Relaxed point defects in Ga2GeS (I-42d)

Each is one defect in a periodic cell, named by the atoms that it adds and removes. Nearby atoms may have rearranged, and its site needn't be the most stable one. Unless it was free, the lattice is the bulk crystal's, which may come from another functional.

Sn in place of one Ga atom (Ga23Ge12S12Sn, charge +1), relaxed in HSE06:
48
Lattice="2.7908 -8.3725 -5.6648 2.7908 8.3725 -5.6648 8.3725 -2.7908 5.6648" pbc="T T T"
Ge 5.596 -2.79 -8.506
S 8.407 -0.032 -8.453
Ge 5.487 2.882 -8.379
Ga 4.175 -4.143 -7.11
Ga 6.967 -1.445 -7.053
Ga 4.15 1.37 -7.038
S 5.633 -5.535 -5.715
Ge 2.798 -2.787 -5.676
Ge 8.387 -2.793 -5.66
S 5.592 -0.002 -5.663
Ge 8.376 2.793 -5.65
Sn 4.107 -6.973 -4.262
Ga 4.156 -1.391 -4.258
Ga 9.741 -1.383 -4.255
Ga 4.159 4.184 -4.258
Ga 7.031 -4.163 -4.215
Ga 12.554 -4.215 -4.225
Ga 7.013 1.396 -4.235
Ge 8.38 -5.596 -2.831
S 5.575 -2.779 -2.84
S 11.159 -2.788 -2.842
Ge 2.796 0.003 -2.845
Ge 8.375 -0.01 -2.83
S 5.585 2.801 -2.849
Ge 8.37 5.566 -2.831
Ga 9.738 -9.743 -1.464
Ga 1.424 -1.4 -1.454
Ga 4.221 1.356 -1.456
Ga 6.998 -6.932 -1.383
Ga 4.229 -4.177 -1.387
Ga 9.767 -4.219 -1.42
Ga 6.982 -1.375 -1.409
Ga 9.77 1.362 -1.426
Ga 6.977 4.203 -1.408
Ge 11.055 5.487 -0.118
S 8.396 -8.365 0.008
S 2.792 -2.785 0.001
S 8.386 -2.792 -0.005
Ge 5.581 -0.002 -0.009
Ge 11.151 0.003 0.005
S 8.376 2.78 -0.004
Ga 9.78 -6.941 1.403
Ga 6.956 -4.165 1.405
Ga 4.236 -1.415 1.404
Ga 9.788 -1.398 1.418
Ga 6.94 1.399 1.397
S 8.361 -5.571 2.815
S 8.361 0.013 2.817

Sn in place of one Ga atom (Ga23Ge12S12Sn, atomic moments summing to 0.6 μB), relaxed in HSE06:
48
Lattice="2.7908 -8.3725 -5.6648 2.7908 8.3725 -5.6648 8.3725 -2.7908 5.6648" pbc="T T T"
Ge 5.591 -2.718 -8.56
Ge 5.552 2.797 -8.451
S 8.471 -0.24 -8.236
Ga 4.138 -4.04 -7.208
Ga 4.18 1.387 -7.052
Ga 6.954 -1.545 -6.957
S 5.687 -5.304 -5.924
Ge 2.803 2.796 -5.656
Ge 8.414 -2.829 -5.567
S 5.594 -0.007 -5.637
S 11.203 -0.01 -5.612
Ga 12.584 -4.106 -4.257
Ga 4.163 4.208 -4.253
Sn 4.447 -6.948 -4.237
Ga 7.016 -4.19 -4.19
Ga 4.145 -1.378 -4.247
Ga 9.752 -1.37 -4.214
Ga 7.02 1.416 -4.232
Ge 8.328 -5.65 -2.805
S 5.561 -2.786 -2.832
S 11.142 -2.788 -2.81
Ge 2.789 0.016 -2.826
Ge 8.362 0.009 -2.807
S 5.6 2.827 -2.847
Ge 8.416 5.554 -2.813
Ga 4.179 1.441 -1.457
Ga 9.778 -9.742 -1.446
Ga 4.194 -4.212 -1.393
Ga 9.7 -4.219 -1.404
Ga 1.403 -1.358 -1.404
Ga 6.927 -1.333 -1.398
Ga 9.781 1.367 -1.407
Ga 6.994 4.227 -1.382
Ga 6.984 -7.021 -1.343
Ge 5.603 -5.578 0.009
Ge 11.155 -5.549 -0.019
S 2.806 -2.776 0.012
S 8.346 -2.766 -0.001
Ge 5.516 0.048 0.006
S 8.399 2.803 0.014
Ga 9.83 -6.967 1.416
Ga 6.978 -4.199 1.432
Ga 9.793 -1.395 1.411
Ga 6.937 1.42 1.389
Ga 4.253 -1.425 1.457
S 8.398 -5.588 2.837
S 8.355 0.034 2.787
Ge 8.354 -2.751 5.624

Sn in place of one Ga atom (Ga23Ge12S12Sn, charge -1), relaxed in HSE06:
48
Lattice="2.7908 -8.3725 -5.6648 2.7908 8.3725 -5.6648 8.3725 -2.7908 5.6648" pbc="T T T"
Ge 5.548 -2.675 -8.613
Ge 5.635 2.653 -8.554
S 8.492 -0.401 -8.125
Ga 4.076 -3.984 -7.283
Ga 4.189 1.405 -7.078
Ga 6.908 -1.633 -6.908
S 5.768 -5.087 -6.087
Ge 2.807 2.794 -5.66
Ge 2.87 -8.184 -5.611
S 5.576 -0.017 -5.62
S 11.211 -0.028 -5.593
Ge 8.415 -2.851 -5.513
Ga 12.607 -4.003 -4.301
Ga 4.151 4.23 -4.258
Sn 4.834 -6.929 -4.24
Ga 6.997 -4.205 -4.167
Ga 4.118 -1.37 -4.241
Ga 9.748 -1.36 -4.201
Ga 7.011 1.417 -4.236
S 5.597 2.839 -2.867
Ge 8.278 -5.696 -2.795
S 5.534 -2.795 -2.83
S 11.115 -2.789 -2.798
Ge 2.766 0.02 -2.803
Ge 8.343 0.012 -2.795
S 11.204 2.764 -2.816
Ge 8.44 5.533 -2.811
Ga 4.127 1.506 -1.452
Ga 9.804 -9.774 -1.429
Ga 4.138 -4.272 -1.422
Ga 9.648 -4.234 -1.398
Ga 1.358 -1.321 -1.353
Ga 6.88 -1.32 -1.398
Ga 9.773 1.372 -1.398
Ga 6.983 4.239 -1.379
Ga 6.957 -7.109 -1.338
Ge 5.6 -5.6 -0.017
Ge 11.128 -5.547 -0.013
S 2.811 -2.778 0.011
S 8.314 -2.76 -0.001
Ge 5.465 0.079 0.003
S 8.406 2.831 0.014
Ga 9.875 -7.017 1.447
Ga 6.977 -4.244 1.433
Ga 9.789 -1.397 1.405
Ga 6.923 1.437 1.37
Ga 4.262 -1.438 1.479
S 8.324 0.038 2.755

Te in place of one Ge atom (Ga24Ge11S12Te, charge +2), relaxed in r2SCAN:
48
Lattice="2.7908 -8.3725 -5.6648 2.7908 8.3725 -5.6648 8.3725 -2.7908 5.6648" pbc="T T T"
Ge 5.636 -2.832 -8.454
Ge 5.535 2.82 -8.447
Ga 6.974 -1.394 -7.059
Ga 4.18 1.393 -7.056
Ga 4.184 -4.158 -7.046
S 5.598 -5.579 -5.658
Ge 2.8 -2.768 -5.666
Ge 8.368 -2.778 -5.674
S 5.587 0.007 -5.664
Ge 8.375 2.784 -5.655
S 5.579 5.562 -5.663
Te 2.791 8.369 -5.662
Ga 4.172 -1.388 -4.258
Ga 9.728 -1.388 -4.264
Ga 4.148 4.153 -4.26
Ga 7.014 -4.153 -4.232
Ga 7.011 1.396 -4.235
Ga 4.305 -6.808 -4.086
Ga 12.432 -4.371 -4.085
Ge 2.826 0.057 -2.87
Ge 8.338 5.522 -2.878
S 5.59 -8.381 -2.844
Ge 8.372 -5.567 -2.84
S 5.568 -2.784 -2.835
S 11.152 -2.794 -2.845
Ge 8.378 -0.004 -2.836
S 5.571 2.786 -2.84
S 11.159 2.783 -2.84
Ga 9.595 -9.654 -1.584
Ga 1.564 -1.514 -1.581
Ga 6.982 -6.918 -1.421
Ga 4.217 -4.217 -1.409
Ga 9.756 -4.225 -1.409
Ga 6.983 -1.376 -1.428
Ga 9.774 1.347 -1.421
Ga 4.215 1.363 -1.404
Ga 6.939 4.213 -1.419
S 8.376 -8.355 -0.004
S 8.379 -2.79 -0.006
Ge 5.599 -0.01 -0.014
Ge 11.153 -0.014 -0.003
S 8.357 2.784 -0.023
Ga 9.824 -6.965 1.395
Ga 6.973 -4.18 1.38
Ga 4.223 -1.393 1.384
Ga 9.766 -1.393 1.404
Ga 6.917 1.409 1.403
S 8.366 0.018 2.837

Te in place of one Ge atom (Ga24Ge11S12Te), loosely relaxed in r2SCAN:
48
Lattice="2.7908 -8.3725 -5.6648 2.7908 8.3725 -5.6648 8.3725 -2.7908 5.6648" pbc="T T T"
Ge 5.541 2.651 -8.605
Ge 5.581 -2.802 -8.518
S 8.421 -0.152 -8.387
Ga 4.149 -4.136 -7.129
Ga 6.964 -1.478 -7.058
Ga 4.164 1.417 -7.084
S 5.632 -5.47 -5.862
Ge 2.797 -2.792 -5.655
S 5.571 -0.017 -5.674
S 11.162 -0.005 -5.655
Ge 8.342 -2.81 -5.633
S 5.562 5.595 -5.632
Te 2.892 -8.21 -5.525
Ga 4.169 -1.409 -4.254
Ga 9.717 -1.388 -4.277
Ga 7.017 1.386 -4.281
Ga 4.132 4.176 -4.271
Ga 12.48 -4.272 -4.182
Ga 7.019 -4.203 -4.202
Ga 5.139 -6.16 -3.44
Ge 2.803 0.01 -2.862
S 5.567 2.788 -2.876
Ge 8.356 5.512 -2.861
Ge 8.409 -5.586 -2.818
S 5.567 -2.78 -2.821
S 11.133 -2.791 -2.85
Ge 8.357 -0.009 -2.843
S 11.128 2.789 -2.841
Ga 9.646 -9.727 -1.507
Ga 4.078 -4.251 -1.452
Ga 1.46 -1.439 -1.49
Ga 6.98 -6.965 -1.426
Ga 9.783 -4.226 -1.396
Ga 6.943 -1.355 -1.427
Ga 9.757 1.345 -1.433
Ga 4.17 1.394 -1.431
Ga 6.915 4.223 -1.426
Ge 5.557 -5.581 -0.053
S 8.36 -2.795 -0.019
Ge 5.551 0.014 -0.009
Ge 11.144 -0.014 -0.009
S 8.358 2.798 -0.036
Ga 9.825 -6.983 1.44
Ga 6.935 -4.207 1.369
Ga 4.223 -1.393 1.447
Ga 9.781 -1.419 1.398
Ga 6.929 1.399 1.402
S 8.353 -0.02 2.817

Te in place of one Ge atom (Ga24Ge11S12Te, charge +2), relaxed in HSE06:
48
Lattice="2.7908 -8.3725 -5.6648 2.7908 8.3725 -5.6648 8.3725 -2.7908 5.6648" pbc="T T T"
Ge 5.639 -2.832 -8.46
Ge 5.532 2.808 -8.452
Ga 6.969 -1.391 -7.062
Ga 4.179 1.386 -7.051
Ga 4.184 -4.157 -7.048
S 5.604 -5.58 -5.668
Ge 2.803 -2.764 -5.664
Ge 8.36 -2.776 -5.676
Te 13.948 -2.787 -5.661
S 5.589 0.005 -5.661
Ge 8.37 2.794 -5.656
S 5.579 5.564 -5.66
Ga 4.175 -1.387 -4.253
Ga 9.726 -1.389 -4.265
Ga 4.152 4.144 -4.255
Ga 7.011 -4.156 -4.23
Ga 7.011 1.397 -4.239
Ga 4.311 -6.808 -4.099
Ga 12.43 -4.364 -4.086
Ge 2.819 0.052 -2.865
Ge 8.342 5.518 -2.873
S 5.583 -8.372 -2.849
Ge 8.371 -5.572 -2.84
S 5.572 -2.78 -2.837
S 11.149 -2.792 -2.848
Ge 8.376 -0.004 -2.84
S 5.579 2.789 -2.839
S 11.157 2.785 -2.832
Ga 9.595 -9.644 -1.583
Ga 1.553 -1.516 -1.57
Ga 6.978 -6.918 -1.413
Ga 4.211 -4.211 -1.421
Ga 9.754 -4.228 -1.409
Ga 6.985 -1.377 -1.431
Ga 9.771 1.341 -1.418
Ga 4.22 1.361 -1.413
Ga 6.938 4.212 -1.412
S 8.382 -8.355 -0.001
S 8.38 -2.792 -0.011
Ge 5.601 -0.01 -0.014
Ge 11.153 -0.017 -0.002
S 8.365 2.786 -0.02
Ga 9.824 -6.962 1.399
Ga 6.979 -4.177 1.378
Ga 4.224 -1.393 1.392
Ga 9.765 -1.403 1.399
Ga 6.923 1.408 1.404
S 8.369 0.015 2.838

Te in place of one Ge atom (Ga24Ge11S12Te), relaxed in HSE06:
48
Lattice="2.7908 -8.3725 -5.6648 2.7908 8.3725 -5.6648 8.3725 -2.7908 5.6648" pbc="T T T"
Ge 5.527 2.65 -8.605
Ge 5.579 -2.792 -8.527
S 8.417 -0.155 -8.382
Ga 4.157 -4.148 -7.138
Ga 6.963 -1.474 -7.053
Ga 4.164 1.41 -7.075
S 5.624 -5.483 -5.877
Ge 2.812 -2.796 -5.658
S 5.574 -0.016 -5.663
Ge 8.337 -2.813 -5.626
S 5.55 5.603 -5.639
Te 2.909 -8.191 -5.502
Ga 9.723 -1.383 -4.279
Ga 7.017 1.393 -4.278
Ga 4.131 4.175 -4.271
Ga 12.481 -4.264 -4.202
Ga 7.012 -4.222 -4.206
Ga 4.178 -1.417 -4.244
Ga 5.116 -6.168 -3.448
S 11.142 -2.788 -2.859
Ge 2.8 0.002 -2.857
S 5.57 2.793 -2.879
Ge 8.355 5.519 -2.861
Ge 8.423 -5.583 -2.82
S 5.567 -2.794 -2.815
Ge 8.355 -0.011 -2.841
S 11.133 2.802 -2.837
Ga 9.651 -9.733 -1.49
Ga 1.44 -1.431 -1.478
Ga 6.984 -6.961 -1.437
Ga 4.058 -4.252 -1.448
Ga 9.797 -4.221 -1.395
Ga 6.939 -1.366 -1.425
Ga 9.764 1.345 -1.436
Ga 4.171 1.401 -1.438
Ga 6.915 4.223 -1.424
Ge 5.558 -5.574 -0.061
S 8.386 -8.375 0.012
S 8.365 -2.795 -0.017
Ge 5.549 0.014 -0.013
Ge 11.138 -0.019 -0.003
S 8.365 2.798 -0.043
Ga 9.825 -6.977 1.435
Ga 6.94 -4.202 1.369
Ga 4.211 -1.391 1.443
Ga 9.775 -1.425 1.404
Ga 6.938 1.396 1.397
S 8.342 -0.029 2.821
